Relaxed structures: Fm-3m Ag(100) on Cmce Ba2PdF6(100)

9 cells of Ag(100) on 2 of Ba2PdF6(100), with [01-1] along [01-1]; the film is strained by +0.3% and +0.3% in the plane and −0.4% along its normal. The learned potential PET-MAD placed the film on the substrate, for up to three pairs of terminations. DFT then relaxed up to 6 Å on each side of the interface, with the rest of the substrate held and the rest of the film rigid, and the same atoms of each slab alone.

The interface (Ag54Ba24F72Pd12), relaxed in r2SCAN+rVV10:
162
Lattice="6.1398 6.141 0 -6.1398 6.141 0 0 0 50.4" pbc="T T F"
F -1.484 4.646 6.61
F -4.645 7.627 6.606
F 1.495 7.627 6.606
F -1.484 10.786 6.61
Ba 0.006 3.067 7.829
Ba -3.067 6.137 7.828
Ba 3.072 6.137 7.828
Ba 0.006 9.208 7.829
F -1 1 9.175
F -2.068 4.059 9.238
F -5.137 5.144 9.169
F 1.003 5.144 9.169
F -1 7.141 9.175
F -4.054 8.219 9.232
F 2.085 8.219 9.232
F -2.068 10.2 9.238
Pd -3.066 3.067 10.613
Pd -6.138 6.141 10.583
Pd 0.001 6.141 10.583
Pd -3.066 9.209 10.613
F 2.084 2.089 11.998
F -2.084 4.052 11.998
F -5.154 5.159 11.998
F 0.986 5.159 11.998
F -0.986 7.123 11.998
F 5.154 7.123 11.998
F 2.084 8.23 11.998
F -2.084 10.193 11.998
Ba 0 3.071 13.328
Ba -3.07 6.141 13.328
Ba 3.07 6.141 13.328
Ba 0 9.211 13.328
F -1.535 1.568 14.857
F -1.535 4.639 14.857
F 1.535 4.573 14.857
F 4.605 4.639 14.857
F -4.605 7.643 14.857
F 1.535 7.643 14.857
F -1.535 7.709 14.857
F 1.535 10.714 14.857
Ba 0 0 16.386
Ba -3.07 3.07 16.386
Ba 3.07 3.07 16.386
Ba 0 6.141 16.386
F 0.986 2.089 17.716
F -0.986 4.052 17.716
F -4.056 5.159 17.716
F 2.084 5.159 17.716
F -2.084 7.123 17.716
F 4.056 7.123 17.716
F 0.986 8.23 17.716
F -0.986 10.193 17.716
Pd 0 3.071 19.12
Pd -3.07 6.141 19.12
Pd 3.07 6.141 19.12
Pd 0 9.211 19.12
F 0.986 2.089 20.523
F -0.986 4.052 20.523
F -4.056 5.159 20.523
F 2.084 5.159 20.523
F -2.084 7.123 20.523
F 4.056 7.123 20.523
F 0.986 8.23 20.523
F -0.986 10.193 20.523
Ba 0 0 21.853
Ba -3.07 3.07 21.853
Ba 3.07 3.07 21.853
Ba 0 6.141 21.853
F -1.535 1.568 23.382
F -1.535 4.639 23.382
F 1.535 4.573 23.382
F 4.605 4.639 23.382
F -4.605 7.643 23.382
F 1.535 7.643 23.382
F -1.535 7.709 23.382
F 1.535 10.714 23.382
Ba 0 3.071 24.911
Ba -3.07 6.141 24.911
Ba 3.07 6.141 24.911
Ba 0 9.211 24.911
F 2.095 2.098 26.233
F -2.074 4.066 26.243
F 2.097 8.24 26.22
F -1.003 1.002 26.276
F -5.145 5.149 26.274
F 0.996 5.149 26.284
F -1 7.141 26.284
F -2.078 10.202 26.253
Pd -3.07 3.078 27.63
Pd 3.068 3.077 27.644
Pd -0.001 0.008 27.7
Pd -0.001 6.147 27.711
F -1.03 1.045 29.132
F 2.091 2.108 29.072
F -2.116 4.041 29.081
F 4.021 4.037 29.094
F -5.104 5.118 29.131
F 2.089 8.246 29.055
F 1.03 5.122 29.152
F -1.029 7.18 29.15
Ba -0.014 3.084 30.311
Ba -3.072 6.145 30.31
Ba 3.072 6.167 30.308
Ba 0.01 9.225 30.308
F 1.207 1.224 31.608
F 4.95 4.965 31.598
F -1.249 4.91 31.67
F 1.269 7.424 31.673
Ag 0.008 0.042 33.598
Ag -2.045 2.099 33.745
Ag 2.083 2.116 33.672
Ag -4.075 4.129 33.746
Ag 0.018 4.143 33.74
Ag 4.078 4.111 33.672
Ag -2.031 6.193 33.742
Ag 2.053 6.177 33.742
Ag 0.004 8.227 33.745
Ag 0.021 2.069 35.669
Ag -2.031 4.143 35.723
Ag 2.061 4.133 35.678
Ag -4.105 6.196 35.669
Ag 0.01 6.184 35.731
Ag 4.125 6.174 35.67
Ag -2.042 8.237 35.679
Ag 2.053 8.227 35.725
Ag -0.001 10.301 35.671
Ag 0.01 0.044 37.726
Ag -2.029 2.084 37.725
Ag 2.058 2.093 37.717
Ag -4.09 4.146 37.726
Ag 0.02 4.126 37.729
Ag 4.101 4.136 37.718
Ag -2.049 6.195 37.729
Ag 2.069 6.175 37.729
Ag 0 8.244 37.729
Ag 0.01 2.091 39.777
Ag -2.037 4.138 39.777
Ag 2.057 4.138 39.777
Ag -4.083 6.185 39.777
Ag 0.01 6.185 39.777
Ag 4.103 6.185 39.777
Ag -2.037 8.232 39.777
Ag 2.057 8.232 39.777
Ag 0.01 10.279 39.777
Ag 0.007 0.043 41.817
Ag -2.04 2.09 41.817
Ag 2.053 2.09 41.817
Ag -4.087 4.136 41.817
Ag 0.007 4.136 41.817
Ag 4.1 4.136 41.817
Ag -2.04 6.184 41.817
Ag 2.053 6.184 41.817
Ag 0.007 8.23 41.817
Ag 0.006 2.091 43.816
Ag -2.041 4.138 43.816
Ag 2.053 4.138 43.816
Ag -4.087 6.185 43.816
Ag 0.006 6.185 43.816
Ag 4.099 6.185 43.816
Ag -2.041 8.232 43.816
Ag 2.052 8.232 43.816
Ag 0.006 10.279 43.816

The strained slab of Fm-3m Ag(100) alone (Ag54), relaxed in r2SCAN+rVV10:
54
Lattice="6.1398 6.141 0 -6.1398 6.141 0 0 0 24" pbc="T T F"
Ag 0.011 0.048 6.951
Ag -2.035 2.094 6.951
Ag 2.058 2.094 6.951
Ag -4.082 4.141 6.951
Ag 0.011 4.141 6.951
Ag 4.105 4.141 6.951
Ag -2.035 6.188 6.951
Ag 2.058 6.188 6.951
Ag 0.011 8.235 6.951
Ag 0.012 2.094 8.932
Ag -2.035 4.141 8.932
Ag 2.058 4.141 8.932
Ag -4.081 6.188 8.932
Ag 0.012 6.188 8.932
Ag 4.105 6.188 8.932
Ag -2.035 8.235 8.932
Ag 2.058 8.235 8.932
Ag 0.012 10.282 8.932
Ag 0.013 0.047 10.961
Ag -2.034 2.094 10.961
Ag 2.059 2.094 10.961
Ag -4.081 4.141 10.961
Ag 0.013 4.141 10.961
Ag 4.106 4.141 10.961
Ag -2.034 6.188 10.961
Ag 2.059 6.188 10.961
Ag 0.013 8.235 10.961
Ag 0.013 2.093 13.015
Ag -2.033 4.14 13.015
Ag 2.06 4.14 13.015
Ag -4.08 6.187 13.015
Ag 0.013 6.187 13.015
Ag 4.106 6.187 13.015
Ag -2.033 8.234 13.015
Ag 2.06 8.234 13.015
Ag 0.013 10.281 13.015
Ag 0.01 0.045 15.054
Ag -2.037 2.092 15.054
Ag 2.056 2.092 15.054
Ag -4.083 4.139 15.054
Ag 0.01 4.139 15.054
Ag 4.103 4.139 15.054
Ag -2.037 6.186 15.054
Ag 2.056 6.186 15.054
Ag 0.01 8.233 15.054
Ag 0.009 2.093 17.053
Ag -2.038 4.14 17.053
Ag 2.056 4.14 17.053
Ag -4.084 6.187 17.053
Ag 0.009 6.187 17.053
Ag 4.102 6.187 17.053
Ag -2.038 8.234 17.053
Ag 2.056 8.234 17.053
Ag 0.009 10.281 17.053
